Relaxed structures from a DFT study of a vacancy of O in ZnO (P63mc)

They can include metastable forms and reference structures, such as a clean host or a free molecule. Learned potentials proposed many of the starting structures, and made any amorphous part.

A periodic cell (69 O and 70 Zn atoms), relaxed in HSE06:
139
Lattice="0 11.2078 -5.2115 8.0885 -8.4059 -5.2115 -8.0885 -8.4059 -5.2115" pbc="T T T"
O -0.055 -9.35 -13.652
O -0.014 -3.753 -13.658
Zn -0.008 -7.477 -13.033
Zn -1.634 -4.706 -13.04
Zn 1.615 -4.669 -13.03
Zn -3.235 -1.868 -13.044
Zn -0.005 -1.878 -13.039
Zn 3.249 -1.859 -13.003
O -0.003 -13.073 -11.051
O -1.636 -10.26 -11.101
O 1.614 -10.276 -11.051
O -3.235 -7.494 -11.105
O 0.004 -7.468 -11.053
O -1.619 -4.675 -11.059
O -3.235 -1.864 -11.059
O 0.008 -1.867 -11.055
O -4.854 0.934 -11.051
O -1.617 0.934 -11.051
O 1.615 0.933 -11.054
O 3.234 -7.474 -11.048
O 1.627 -4.662 -11.048
O 3.273 -1.846 -11.017
O 4.854 0.889 -11.019
Zn -0.004 -14.944 -10.43
Zn -1.62 -12.124 -10.446
Zn 1.62 -12.145 -10.421
Zn -0.013 -9.343 -10.446
Zn -1.631 -6.548 -10.448
Zn 1.619 -6.533 -10.422
Zn -3.235 -3.735 -10.434
Zn -0.002 -3.738 -10.431
Zn 3.242 -3.727 -10.42
Zn -4.857 -0.936 -10.426
Zn -1.614 -0.936 -10.426
Zn 1.625 -0.934 -10.423
Zn -6.471 1.873 -10.427
Zn -3.235 1.868 -10.423
Zn 0.001 1.873 -10.427
Zn 3.238 1.855 -10.424
Zn 6.468 1.855 -10.424
Zn 4.853 -0.934 -10.231
O -1.616 -12.136 -8.46
O -0.001 -9.335 -8.46
O -4.849 -6.539 -8.463
O -1.622 -6.538 -8.463
O -6.477 -3.732 -8.452
O -3.236 -3.733 -8.453
O 0.006 -3.732 -8.451
O 1.623 -12.15 -8.438
O -3.235 -9.337 -8.442
O 3.242 -9.344 -8.437
O 1.627 -6.517 -8.44
O 4.853 -6.526 -8.442
O 3.256 -3.677 -8.437
O 6.45 -3.678 -8.437
O -4.869 -0.939 -8.445
O -1.602 -0.939 -8.445
O 1.673 -0.945 -8.439
O 3.274 1.819 -8.441
O 6.433 1.819 -8.442
O -6.479 1.865 -8.445
O -3.235 1.865 -8.442
O 0.008 1.865 -8.445
O -4.855 4.677 -8.435
O -1.616 4.678 -8.435
O 1.632 4.653 -8.447
O 4.853 4.665 -8.448
Zn 3.395 -1.772 -7.882
Zn 6.312 -1.773 -7.881
Zn 4.853 0.743 -7.885
Zn -4.857 -10.273 -7.818
Zn -1.613 -10.273 -7.818
Zn 1.614 -10.275 -7.825
Zn 4.853 -10.291 -7.794
Zn -3.235 -7.465 -7.814
Zn 0.003 -7.462 -7.83
Zn 3.237 -7.471 -7.819
Zn -4.857 -4.669 -7.83
Zn -1.614 -4.669 -7.83
Zn 4.853 -4.657 -7.82
Zn 1.638 -4.637 -7.822
Zn -6.504 -1.866 -7.821
Zn -3.235 -1.865 -7.825
Zn 0.033 -1.866 -7.821
Zn -4.857 0.93 -7.817
Zn -1.613 0.93 -7.817
Zn 1.627 0.928 -7.821
Zn -3.235 3.736 -7.817
Zn 0.003 3.737 -7.818
Zn 3.252 3.7 -7.828
Zn -1.632 6.547 -7.79
Zn 1.623 6.529 -7.828
O 3.255 -1.854 -5.89
O -6.47 -7.468 -5.846
O -3.235 -7.469 -5.834
O -0.001 -7.468 -5.846
O 3.238 -7.484 -5.837
O 6.468 -7.484 -5.837
O -4.854 -4.67 -5.849
O -1.616 -4.67 -5.849
O 1.621 -4.667 -5.84
O 4.853 -4.671 -5.841
O -3.235 -1.866 -5.845
O 0.005 -1.87 -5.839
O -1.616 0.932 -5.836
O 1.614 0.938 -5.841
O -3.235 3.735 -5.836
O -0.009 3.744 -5.837
O 3.236 3.731 -5.847
O 1.611 6.539 -5.844
O -1.654 6.561 -5.804
O 0.004 9.34 -5.843
Zn -4.855 -6.532 -5.207
Zn -1.616 -6.532 -5.207
Zn 1.622 -6.538 -5.219
Zn 4.853 -6.538 -5.216
Zn -3.235 -3.737 -5.221
Zn -0.002 -3.739 -5.209
Zn 3.238 -3.718 -5.235
Zn -4.854 -0.939 -5.21
Zn -1.617 -0.939 -5.209
Zn 1.632 -0.937 -5.235
Zn 4.854 -0.932 -5.198
Zn -3.235 1.866 -5.213
Zn -0.001 1.873 -5.21
Zn 3.249 1.858 -5.237
Zn -1.624 4.679 -5.208
Zn 1.62 4.668 -5.22
Zn -0.006 7.473 -5.212
O -3.235 -3.737 -3.244
O -0.005 -3.744 -3.226
O 3.234 -3.73 -3.249
O -1.624 -0.938 -3.225
O 1.62 -0.93 -3.249
O -0.009 1.888 -3.229
Zn 0.005 -1.869 -2.614
Zn -1.619 0.935 -2.607
Zn 1.615 0.944 -2.619
Zn -0.02 3.768 -2.61

A periodic cell (69 O and 70 Zn atoms, charge +2), relaxed in HSE06:
139
Lattice="0 11.2078 -5.2115 8.0885 -8.4059 -5.2115 -8.0885 -8.4059 -5.2115" pbc="T T T"
O 0.006 -9.321 -13.683
O 0.001 -3.731 -13.651
Zn -3.219 -1.874 -13.051
Zn -0.023 -7.48 -12.993
Zn -1.634 -4.69 -12.989
Zn 1.618 -4.669 -13.025
Zn 0.012 -1.836 -12.98
Zn 3.224 -1.836 -12.98
O 0.009 -13.053 -11.067
O 1.618 -10.271 -11.068
O -1.606 -10.245 -11.066
O -3.214 -7.466 -11.053
O 1.618 -4.669 -11.067
O -3.205 -1.874 -11.072
O -4.833 0.929 -11.073
O 0.01 -7.467 -11.04
O 3.226 -7.467 -11.04
O -1.607 -4.674 -11.034
O 0.012 -1.871 -11.025
O 3.224 -1.871 -11.025
O -1.612 0.935 -11.047
O 1.618 0.92 -11.033
O 4.848 0.935 -11.047
Zn -1.641 -12.077 -10.432
Zn 1.617 -12.11 -10.404
Zn 0.014 -9.333 -10.414
Zn -1.6 -6.539 -10.404
Zn 1.618 -6.526 -10.407
Zn -3.216 -3.729 -10.419
Zn 0.01 -3.739 -10.406
Zn 3.226 -3.739 -10.406
Zn -4.812 -0.988 -10.444
Zn -1.606 -0.931 -10.418
Zn 1.618 -0.931 -10.374
Zn 4.841 -0.931 -10.418
Zn -3.215 1.854 -10.41
Zn 0.011 1.852 -10.399
Zn 3.225 1.852 -10.399
Zn 6.451 1.855 -10.41
Zn -0.375 -14.72 -10.282
Zn -6.471 1.429 -10.292
O -1.598 -12.147 -8.459
O -4.834 -6.523 -8.451
O -6.471 -3.726 -8.461
O -4.859 -0.915 -8.471
O -6.471 1.872 -8.451
O -1.639 4.662 -8.464
O 4.874 4.662 -8.464
O 1.618 -12.143 -8.44
O -3.228 -9.343 -8.449
O 0.005 -9.347 -8.443
O 3.23 -9.347 -8.443
O -1.612 -6.539 -8.43
O 1.618 -6.535 -8.438
O 4.847 -6.539 -8.43
O -3.234 -3.726 -8.443
O 0.001 -3.74 -8.435
O 3.234 -3.74 -8.435
O 6.469 -3.726 -8.444
O -1.621 -0.929 -8.445
O 1.618 -0.923 -8.394
O 4.857 -0.929 -8.445
O -3.244 1.872 -8.445
O 0.006 1.868 -8.412
O 3.23 1.868 -8.412
O 6.479 1.872 -8.445
O -4.854 4.675 -8.439
O 1.618 4.674 -8.448
Zn -4.832 -10.29 -7.852
Zn -1.606 -10.276 -7.814
Zn 1.618 -10.27 -7.796
Zn 4.842 -10.276 -7.814
Zn -3.218 -7.483 -7.841
Zn 0.01 -7.481 -7.819
Zn 3.225 -7.481 -7.819
Zn -1.618 -4.667 -7.819
Zn 1.618 -4.672 -7.808
Zn 4.853 -4.667 -7.819
Zn -4.855 -4.643 -7.844
Zn -6.471 -1.855 -7.832
Zn -3.241 -1.854 -7.83
Zn -0.012 -1.874 -7.823
Zn 3.248 -1.874 -7.823
Zn 6.477 -1.854 -7.83
Zn -4.83 0.926 -7.782
Zn -1.622 0.931 -7.823
Zn 1.618 0.94 -7.769
Zn 4.857 0.931 -7.823
Zn -3.219 3.715 -7.777
Zn -0.003 3.751 -7.832
Zn 3.238 3.751 -7.832
Zn -1.634 6.532 -7.839
Zn 1.618 6.541 -7.835
O -3.231 -7.487 -5.853
O 6.467 -7.487 -5.853
O -4.862 -4.647 -5.856
O -3.247 -1.839 -5.854
O -1.648 6.532 -5.861
O 1.618 6.564 -5.85
O -0.02 9.335 -5.862
O 0.015 -7.496 -5.839
O 3.221 -7.496 -5.839
O -1.642 -4.682 -5.835
O 1.618 -4.675 -5.831
O 4.877 -4.682 -5.835
O -0.022 -1.883 -5.838
O 3.258 -1.883 -5.838
O -1.639 0.94 -5.841
O -3.246 3.732 -5.823
O -0.008 3.768 -5.849
O 3.243 3.768 -5.849
O 1.618 0.938 -5.735
Zn 1.618 -1.004 -5.279
Zn -0.057 1.913 -5.274
Zn 3.293 1.913 -5.273
Zn -1.559 -6.549 -5.226
Zn 1.618 -6.543 -5.214
Zn 4.794 -6.549 -5.226
Zn -0.008 -3.754 -5.22
Zn 3.243 -3.754 -5.22
Zn -3.212 -3.671 -5.221
Zn -4.867 -0.927 -5.203
Zn -1.625 -0.925 -5.22
Zn 4.861 -0.925 -5.22
Zn -3.253 1.867 -5.192
Zn -1.637 4.677 -5.208
Zn 1.618 4.689 -5.231
Zn -0.041 7.419 -5.233
Zn -4.478 -6.314 -5.07
O -3.255 -3.741 -3.247
O -0.01 -3.746 -3.239
O 3.246 -3.746 -3.239
O 1.618 -0.96 -3.242
O -1.625 -0.938 -3.238
Zn 1.618 0.932 -3.158
O -0.019 1.883 -3.24
Zn -0.021 -1.884 -2.64
Zn -1.635 0.923 -2.63
Zn 0.002 3.763 -2.633

A periodic cell (69 O and 70 Zn atoms, charge +1, net moment 1 μB), relaxed in HSE06:
139
Lattice="0 11.2078 -5.2115 8.0885 -8.4059 -5.2115 -8.0885 -8.4059 -5.2115" pbc="T T T"
O 0.002 -9.329 -13.668
O 0.008 -3.738 -13.671
Zn -0.007 -7.472 -13.021
Zn -1.622 -4.675 -13.019
Zn 1.618 -4.668 -13.018
Zn -3.229 -1.869 -13.037
Zn 0.005 -1.858 -13.016
Zn 3.231 -1.857 -13.016
O 0.015 -13.089 -11.059
O -1.608 -10.274 -11.057
O 1.618 -10.275 -11.059
O 0.005 -7.468 -11.052
O 3.231 -7.468 -11.052
O 1.618 -4.668 -11.054
O -3.231 -1.86 -11.057
O -1.618 0.935 -11.051
O 4.853 0.936 -11.051
O -4.858 0.956 -11.06
O -3.229 -7.47 -11.045
O -1.613 -4.666 -11.049
O 0.004 -1.869 -11.046
O 3.232 -1.869 -11.046
O 1.618 0.931 -11.045
Zn -0.082 -14.894 -10.392
Zn -1.619 -12.131 -10.428
Zn 1.617 -12.127 -10.416
Zn 0.005 -9.336 -10.423
Zn -1.61 -6.534 -10.421
Zn 1.618 -6.534 -10.414
Zn -3.229 -3.728 -10.427
Zn 0.003 -3.734 -10.413
Zn 3.232 -3.734 -10.413
Zn -4.846 -0.94 -10.433
Zn -1.613 -0.933 -10.421
Zn 1.618 -0.932 -10.409
Zn 4.848 -0.932 -10.421
Zn -6.471 1.776 -10.396
Zn -3.224 1.862 -10.416
Zn 0.003 1.863 -10.415
Zn 3.232 1.864 -10.415
Zn 6.46 1.863 -10.416
O -1.609 -12.146 -8.452
O -6.471 -3.728 -8.454
O -4.855 -0.923 -8.457
O -6.471 1.879 -8.463
O -4.861 4.668 -8.459
O -1.626 4.668 -8.45
O 4.862 4.668 -8.45
O 1.618 -12.141 -8.445
O -3.229 -9.342 -8.448
O 0.003 -9.34 -8.446
O 3.233 -9.34 -8.446
O -4.853 -6.537 -8.43
O -1.617 -6.537 -8.442
O 1.618 -6.536 -8.44
O 4.852 -6.537 -8.442
O -3.236 -3.732 -8.447
O 0.001 -3.735 -8.438
O 3.235 -3.735 -8.438
O 6.472 -3.733 -8.447
O -1.618 -0.932 -8.443
O 1.618 -0.93 -8.429
O 4.854 -0.932 -8.443
O -3.237 1.871 -8.444
O 0.001 1.868 -8.433
O 3.235 1.868 -8.433
O 6.473 1.871 -8.444
O 1.618 4.67 -8.444
Zn -4.838 -10.281 -7.834
Zn -1.609 -10.277 -7.82
Zn 1.618 -10.27 -7.811
Zn 4.844 -10.277 -7.82
Zn -3.221 -7.48 -7.831
Zn 0.003 -7.474 -7.817
Zn 3.232 -7.474 -7.817
Zn -4.855 -4.651 -7.833
Zn -1.618 -4.667 -7.82
Zn 1.618 -4.67 -7.812
Zn 4.853 -4.667 -7.82
Zn -6.471 -1.858 -7.826
Zn -3.238 -1.862 -7.825
Zn -0.003 -1.868 -7.816
Zn 3.238 -1.868 -7.816
Zn 6.474 -1.862 -7.825
Zn -4.845 0.934 -7.81
Zn -1.618 0.933 -7.816
Zn 1.618 0.937 -7.803
Zn 4.853 0.934 -7.816
Zn -3.23 3.731 -7.807
Zn -0.002 3.741 -7.822
Zn 3.237 3.741 -7.822
Zn -1.624 6.537 -7.825
Zn 1.618 6.538 -7.828
O -3.255 -7.476 -5.845
O -0.003 -7.478 -5.837
O 3.238 -7.478 -5.837
O 6.491 -7.476 -5.845
O -4.868 -4.683 -5.848
O -1.629 -4.675 -5.839
O 1.618 -4.674 -5.834
O 4.864 -4.675 -5.839
O -3.245 -1.868 -5.846
O -0.005 -1.872 -5.833
O 3.241 -1.872 -5.832
O -1.624 0.936 -5.834
O 1.618 0.936 -5.807
O -3.24 3.74 -5.837
O -0.003 3.745 -5.838
O 3.239 3.745 -5.838
O -1.622 6.546 -5.846
O 1.618 6.553 -5.846
O 0.005 9.362 -5.848
Zn -4.77 -6.488 -5.181
Zn -1.607 -6.54 -5.216
Zn 1.618 -6.543 -5.213
Zn 4.843 -6.54 -5.215
Zn -3.234 -3.725 -5.217
Zn -0.004 -3.744 -5.217
Zn 3.239 -3.744 -5.217
Zn 1.618 -0.952 -5.233
Zn -4.859 -0.93 -5.211
Zn -1.626 -0.936 -5.219
Zn 4.862 -0.936 -5.219
Zn -3.243 1.872 -5.209
Zn -0.015 1.88 -5.233
Zn 3.251 1.88 -5.232
Zn -1.624 4.678 -5.216
Zn 1.618 4.681 -5.225
Zn -0.007 7.467 -5.221
O -3.244 -3.74 -3.241
O -0.004 -3.737 -3.235
O 3.239 -3.737 -3.235
O -1.624 -0.936 -3.237
O 1.618 -0.933 -3.22
O 0 1.869 -3.22
Zn 1.617 0.935 -2.773
Zn -0.016 -1.876 -2.623
Zn -1.632 0.926 -2.619
Zn 0.002 3.755 -2.622

The perfect supercell (140 O and 140 Zn atoms), relaxed in HSE06:
280
Lattice="1.6177 -2.802 -15.6345 -16.1771 0 0 -6.4708 11.2078 -10.423" pbc="T T T"
O -19.413 7.472 -24.08
O -16.177 7.472 -24.08
O -12.942 7.472 -24.08
O -9.706 7.472 -24.08
O -6.471 7.472 -24.08
Zn -17.795 6.538 -23.454
Zn -14.559 6.538 -23.454
Zn -11.324 6.538 -23.454
Zn -8.089 6.538 -23.454
Zn -4.853 6.538 -23.454
O -16.177 3.736 -21.474
O -12.942 3.736 -21.474
O -9.706 3.736 -21.474
O -6.471 3.736 -21.474
O -3.235 3.736 -21.474
O -17.795 6.538 -21.474
O -14.559 6.538 -21.474
O -11.324 6.538 -21.474
O -8.089 6.538 -21.474
O -4.853 6.538 -21.474
Zn -17.795 4.67 -20.848
Zn -14.559 4.67 -20.848
Zn -11.324 4.67 -20.848
Zn -8.089 4.67 -20.848
Zn -4.853 4.67 -20.848
Zn -19.412 7.472 -20.848
Zn -16.177 7.472 -20.848
Zn -12.942 7.472 -20.848
Zn -9.706 7.472 -20.848
Zn -6.471 7.472 -20.848
O -16.177 1.868 -18.869
O -12.942 1.868 -18.869
O -9.706 1.868 -18.869
O -6.471 1.868 -18.869
O -3.235 1.868 -18.869
O -17.795 4.67 -18.869
O -14.559 4.67 -18.869
O -11.324 4.67 -18.869
O -8.089 4.67 -18.869
O -4.853 4.67 -18.869
O -19.413 7.472 -18.869
O -16.177 7.472 -18.869
O -12.942 7.472 -18.869
O -9.706 7.472 -18.869
O -6.471 7.472 -18.869
Zn -14.559 0.934 -18.242
Zn -11.324 0.934 -18.242
Zn -8.089 0.934 -18.242
Zn -4.853 0.934 -18.242
Zn -1.618 0.934 -18.242
Zn -16.177 3.736 -18.242
Zn -12.942 3.736 -18.242
Zn -9.706 3.736 -18.242
Zn -6.471 3.736 -18.242
Zn -3.235 3.736 -18.242
Zn -17.795 6.538 -18.242
Zn -14.559 6.538 -18.242
Zn -11.324 6.538 -18.242
Zn -8.089 6.538 -18.242
Zn -4.853 6.538 -18.242
Zn -19.413 9.34 -18.242
Zn -16.177 9.34 -18.242
Zn -12.942 9.34 -18.242
Zn -9.706 9.34 -18.242
Zn -6.471 9.34 -18.242
O -12.942 -1.868 -16.263
O -9.706 -1.868 -16.263
O -6.471 -1.868 -16.263
O -3.235 -1.868 -16.263
O 0 -1.868 -16.263
O -14.559 0.934 -16.263
O -11.324 0.934 -16.263
O -8.089 0.934 -16.263
O -4.853 0.934 -16.263
O -1.618 0.934 -16.263
O -16.177 3.736 -16.263
O -12.942 3.736 -16.263
O -9.706 3.736 -16.263
O -6.471 3.736 -16.263
O -3.235 3.736 -16.263
O -17.795 6.538 -16.263
O -14.559 6.538 -16.263
O -11.324 6.538 -16.263
O -8.089 6.538 -16.263
O -4.853 6.538 -16.263
O -19.412 9.34 -16.263
O -16.177 9.34 -16.263
O -12.942 9.34 -16.263
O -9.706 9.34 -16.263
O -6.471 9.34 -16.263
Zn -14.559 -0.934 -15.637
Zn -11.324 -0.934 -15.637
Zn -8.089 -0.934 -15.637
Zn -4.853 -0.934 -15.637
Zn -1.618 -0.934 -15.637
Zn -16.177 1.868 -15.637
Zn -12.942 1.868 -15.637
Zn -9.706 1.868 -15.637
Zn -6.471 1.868 -15.637
Zn -3.235 1.868 -15.637
Zn -17.795 4.67 -15.637
Zn -14.559 4.67 -15.637
Zn -11.324 4.67 -15.637
Zn -8.089 4.67 -15.637
Zn -4.853 4.67 -15.637
Zn -19.412 7.472 -15.637
Zn -16.177 7.472 -15.637
Zn -12.942 7.472 -15.637
Zn -9.706 7.472 -15.637
Zn -6.471 7.472 -15.637
O -14.559 -0.934 -13.657
O -11.324 -0.934 -13.657
O -8.089 -0.934 -13.657
O -4.853 -0.934 -13.657
O -1.618 -0.934 -13.657
O -16.177 1.868 -13.657
O -12.942 1.868 -13.657
O -9.706 1.868 -13.657
O -6.471 1.868 -13.657
O -3.235 1.868 -13.657
O -17.795 4.67 -13.657
O -14.559 4.67 -13.657
O -11.324 4.67 -13.657
O -8.089 4.67 -13.657
O -4.853 4.67 -13.657
O -19.413 7.472 -13.657
O -16.177 7.472 -13.657
O -12.942 7.472 -13.657
O -9.706 7.472 -13.657
O -6.471 7.472 -13.657
O -21.03 10.274 -13.657
O -17.795 10.274 -13.657
O -14.559 10.274 -13.657
O -11.324 10.274 -13.657
O -8.089 10.274 -13.657
Zn -12.942 -1.868 -13.031
Zn -9.706 -1.868 -13.031
Zn -6.471 -1.868 -13.031
Zn -3.235 -1.868 -13.031
Zn 0 -1.868 -13.031
Zn -14.559 0.934 -13.031
Zn -11.324 0.934 -13.031
Zn -8.089 0.934 -13.031
Zn -4.853 0.934 -13.031
Zn -1.618 0.934 -13.031
Zn -16.177 3.736 -13.031
Zn -12.942 3.736 -13.031
Zn -9.706 3.736 -13.031
Zn -6.471 3.736 -13.031
Zn -3.235 3.736 -13.031
Zn -17.795 6.538 -13.031
Zn -14.559 6.538 -13.031
Zn -11.324 6.538 -13.031
Zn -8.089 6.538 -13.031
Zn -4.853 6.538 -13.031
Zn -19.413 9.34 -13.031
Zn -16.177 9.34 -13.031
Zn -12.942 9.34 -13.031
Zn -9.706 9.34 -13.031
Zn -6.471 9.34 -13.031
O -12.942 -1.868 -11.051
O -9.706 -1.868 -11.051
O -6.471 -1.868 -11.051
O -3.235 -1.868 -11.051
O 0 -1.868 -11.051
O -14.559 0.934 -11.051
O -11.324 0.934 -11.051
O -8.089 0.934 -11.051
O -4.853 0.934 -11.051
O -1.618 0.934 -11.051
O -16.177 3.736 -11.051
O -12.942 3.736 -11.051
O -9.706 3.736 -11.051
O -6.471 3.736 -11.051
O -3.235 3.736 -11.051
O -17.795 6.538 -11.051
O -14.559 6.538 -11.051
O -11.324 6.538 -11.051
O -8.089 6.538 -11.051
O -4.853 6.538 -11.051
O -19.412 9.34 -11.051
O -16.177 9.34 -11.051
O -12.942 9.34 -11.051
O -9.706 9.34 -11.051
O -6.471 9.34 -11.051
Zn -14.559 -0.934 -10.425
Zn -11.324 -0.934 -10.425
Zn -8.089 -0.934 -10.425
Zn -4.853 -0.934 -10.425
Zn -1.618 -0.934 -10.425
Zn -16.177 1.868 -10.425
Zn -12.942 1.868 -10.425
Zn -9.706 1.868 -10.425
Zn -6.471 1.868 -10.425
Zn -3.235 1.868 -10.425
Zn -17.795 4.67 -10.425
Zn -14.559 4.67 -10.425
Zn -11.324 4.67 -10.425
Zn -8.089 4.67 -10.425
Zn -4.853 4.67 -10.425
Zn -19.412 7.472 -10.425
Zn -16.177 7.472 -10.425
Zn -12.942 7.472 -10.425
Zn -9.706 7.472 -10.425
Zn -6.471 7.472 -10.425
Zn -21.03 10.274 -10.425
Zn -17.795 10.274 -10.425
Zn -14.559 10.274 -10.425
Zn -11.324 10.274 -10.425
Zn -8.089 10.274 -10.425
O -14.559 -0.934 -8.446
O -11.324 -0.934 -8.446
O -8.089 -0.934 -8.446
O -4.853 -0.934 -8.446
O -1.618 -0.934 -8.446
O -16.177 1.868 -8.446
O -12.942 1.868 -8.446
O -9.706 1.868 -8.446
O -6.471 1.868 -8.446
O -3.235 1.868 -8.446
O -17.795 4.67 -8.446
O -14.559 4.67 -8.446
O -11.324 4.67 -8.446
O -8.089 4.67 -8.446
O -4.853 4.67 -8.446
O -19.413 7.472 -8.446
O -16.177 7.472 -8.446
O -12.942 7.472 -8.446
O -9.706 7.472 -8.446
O -6.471 7.472 -8.446
Zn -14.559 0.934 -7.819
Zn -11.324 0.934 -7.819
Zn -8.089 0.934 -7.819
Zn -4.853 0.934 -7.819
Zn -1.618 0.934 -7.819
Zn -16.177 3.736 -7.819
Zn -12.942 3.736 -7.819
Zn -9.706 3.736 -7.819
Zn -6.471 3.736 -7.819
Zn -3.235 3.736 -7.819
Zn -17.795 6.538 -7.819
Zn -14.559 6.538 -7.819
Zn -11.324 6.538 -7.819
Zn -8.089 6.538 -7.819
Zn -4.853 6.538 -7.819
O -14.559 0.934 -5.84
O -11.324 0.934 -5.84
O -8.089 0.934 -5.84
O -4.853 0.934 -5.84
O -1.618 0.934 -5.84
O -16.177 3.736 -5.84
O -12.942 3.736 -5.84
O -9.706 3.736 -5.84
O -6.471 3.736 -5.84
O -3.235 3.736 -5.84
Zn -14.559 -0.934 -5.214
Zn -11.324 -0.934 -5.214
Zn -8.089 -0.934 -5.214
Zn -4.853 -0.934 -5.214
Zn -1.618 -0.934 -5.214
Zn -16.177 1.868 -5.214
Zn -12.942 1.868 -5.214
Zn -9.706 1.868 -5.214
Zn -6.471 1.868 -5.214
Zn -3.235 1.868 -5.214
Zn -17.795 4.67 -5.214
Zn -14.559 4.67 -5.214
Zn -11.324 4.67 -5.214
Zn -8.089 4.67 -5.214
Zn -4.853 4.67 -5.214
O -16.177 1.868 -3.234
O -12.942 1.868 -3.234
O -9.706 1.868 -3.234
O -6.471 1.868 -3.234
O -3.235 1.868 -3.234
Zn -14.559 0.934 -2.608
Zn -11.324 0.934 -2.608
Zn -8.089 0.934 -2.608
Zn -4.853 0.934 -2.608
Zn -1.618 0.934 -2.608

A periodic cell (69 O and 70 Zn atoms, charge +1, net moment 1 μB), relaxed in HSE06:
139
Lattice="0 11.2078 -5.2115 8.0885 -8.4059 -5.2115 -8.0885 -8.4059 -5.2115" pbc="T T T"
O -0.017 -9.337 -13.664
O -0.002 -3.738 -13.663
Zn 3.22 -1.875 -13.051
Zn 0.008 -7.467 -13.024
Zn -1.613 -4.661 -13.034
Zn 1.615 -4.673 -13.034
Zn -3.235 -1.873 -13.029
Zn -0.006 -1.87 -13.032
O -0.006 -13.069 -11.059
O -1.626 -10.27 -11.068
O 1.609 -10.272 -11.057
O -3.235 -7.48 -11.066
O -0.005 -7.472 -11.052
O 3.233 -7.473 -11.054
O -1.621 -4.678 -11.058
O 1.614 -4.67 -11.053
O -3.235 -1.874 -11.053
O -0.002 -1.871 -11.052
O 1.615 0.935 -11.055
O 3.235 -1.867 -11.038
O -4.852 0.933 -11.05
O -1.618 0.933 -11.05
O 4.853 0.934 -11.04
Zn 4.853 -0.934 -10.591
Zn 0.001 -14.939 -10.431
Zn -1.621 -12.15 -10.416
Zn 1.614 -12.14 -10.428
Zn 0.005 -9.333 -10.416
Zn -1.61 -6.534 -10.411
Zn 1.618 -6.54 -10.429
Zn 3.234 -3.753 -10.44
Zn -3.235 -3.738 -10.422
Zn -0.006 -3.739 -10.427
Zn -4.847 -0.935 -10.426
Zn -1.623 -0.935 -10.426
Zn 1.602 -0.927 -10.438
Zn -6.465 1.872 -10.428
Zn -3.235 1.867 -10.423
Zn -0.006 1.872 -10.428
Zn 3.221 1.876 -10.439
Zn 6.486 1.876 -10.439
O 4.853 -6.535 -8.45
O 3.247 -3.722 -8.454
O 6.459 -3.723 -8.454
O 1.636 -0.932 -8.452
O 3.242 1.85 -8.454
O 6.464 1.85 -8.454
O 1.62 4.668 -8.451
O -1.621 -12.14 -8.447
O 1.611 -12.141 -8.445
O -3.235 -9.337 -8.45
O -0.006 -9.338 -8.447
O 3.231 -9.339 -8.446
O -4.85 -6.535 -8.442
O -1.62 -6.535 -8.442
O 1.618 -6.536 -8.45
O -6.474 -3.733 -8.446
O -3.235 -3.735 -8.444
O 0.003 -3.733 -8.446
O -4.853 -0.933 -8.446
O -1.617 -0.933 -8.446
O -6.475 1.865 -8.448
O -3.235 1.867 -8.445
O 0.005 1.865 -8.448
O -4.855 4.668 -8.442
O -1.615 4.668 -8.442
O 4.853 4.662 -8.45
Zn -4.849 -10.274 -7.812
Zn -1.62 -10.274 -7.812
Zn 1.611 -10.272 -7.825
Zn 4.853 -10.257 -7.841
Zn -3.235 -7.47 -7.809
Zn -0.001 -7.47 -7.818
Zn 3.235 -7.469 -7.825
Zn -4.851 -4.666 -7.811
Zn -1.619 -4.666 -7.811
Zn 1.611 -4.678 -7.824
Zn 4.853 -4.681 -7.815
Zn -6.458 -1.868 -7.822
Zn -3.235 -1.868 -7.815
Zn -0.012 -1.868 -7.822
Zn 3.154 -1.916 -7.79
Zn 6.555 -1.917 -7.789
Zn -4.852 0.935 -7.821
Zn -1.618 0.935 -7.821
Zn 1.61 0.938 -7.812
Zn 4.853 1.03 -7.787
Zn -3.235 3.732 -7.826
Zn 0.004 3.733 -7.823
Zn 3.231 3.744 -7.822
Zn -1.601 6.531 -7.839
Zn 1.625 6.536 -7.82
O 3.245 -1.863 -5.857
O -6.472 -7.469 -5.841
O -3.235 -7.472 -5.835
O 0.001 -7.469 -5.841
O 3.236 -7.471 -5.844
O 6.471 -7.471 -5.844
O -4.853 -4.666 -5.83
O -1.617 -4.666 -5.83
O 1.625 -4.663 -5.848
O 4.853 -4.668 -5.843
O -3.235 -1.87 -5.832
O 0.01 -1.865 -5.845
O -1.615 0.932 -5.842
O 1.623 0.933 -5.841
O -3.235 3.733 -5.843
O 0.004 3.736 -5.841
O 3.239 3.728 -5.847
O -1.617 6.539 -5.826
O 1.621 6.535 -5.84
O 0.003 9.341 -5.844
Zn -4.853 -6.538 -5.214
Zn -1.617 -6.538 -5.214
Zn 1.617 -6.533 -5.22
Zn 4.853 -6.539 -5.217
Zn -3.235 -3.736 -5.202
Zn 0.005 -3.734 -5.216
Zn 3.239 -3.744 -5.205
Zn -4.856 -0.935 -5.219
Zn -1.614 -0.934 -5.218
Zn 1.614 -0.927 -5.205
Zn 4.854 -0.933 -5.202
Zn -3.235 1.86 -5.221
Zn 0 1.866 -5.218
Zn 3.228 1.872 -5.2
Zn -1.616 4.653 -5.228
Zn 1.624 4.666 -5.215
Zn 0.017 7.479 -5.226
O -3.235 -3.736 -3.205
O 0.007 -3.735 -3.233
O 3.24 -3.734 -3.235
O -1.613 -0.933 -3.234
O 1.625 -0.933 -3.235
O 0 1.87 -3.238
Zn 0.007 -1.866 -2.613
Zn -1.616 0.937 -2.613
Zn 1.619 0.936 -2.606
Zn 0.007 3.727 -2.612
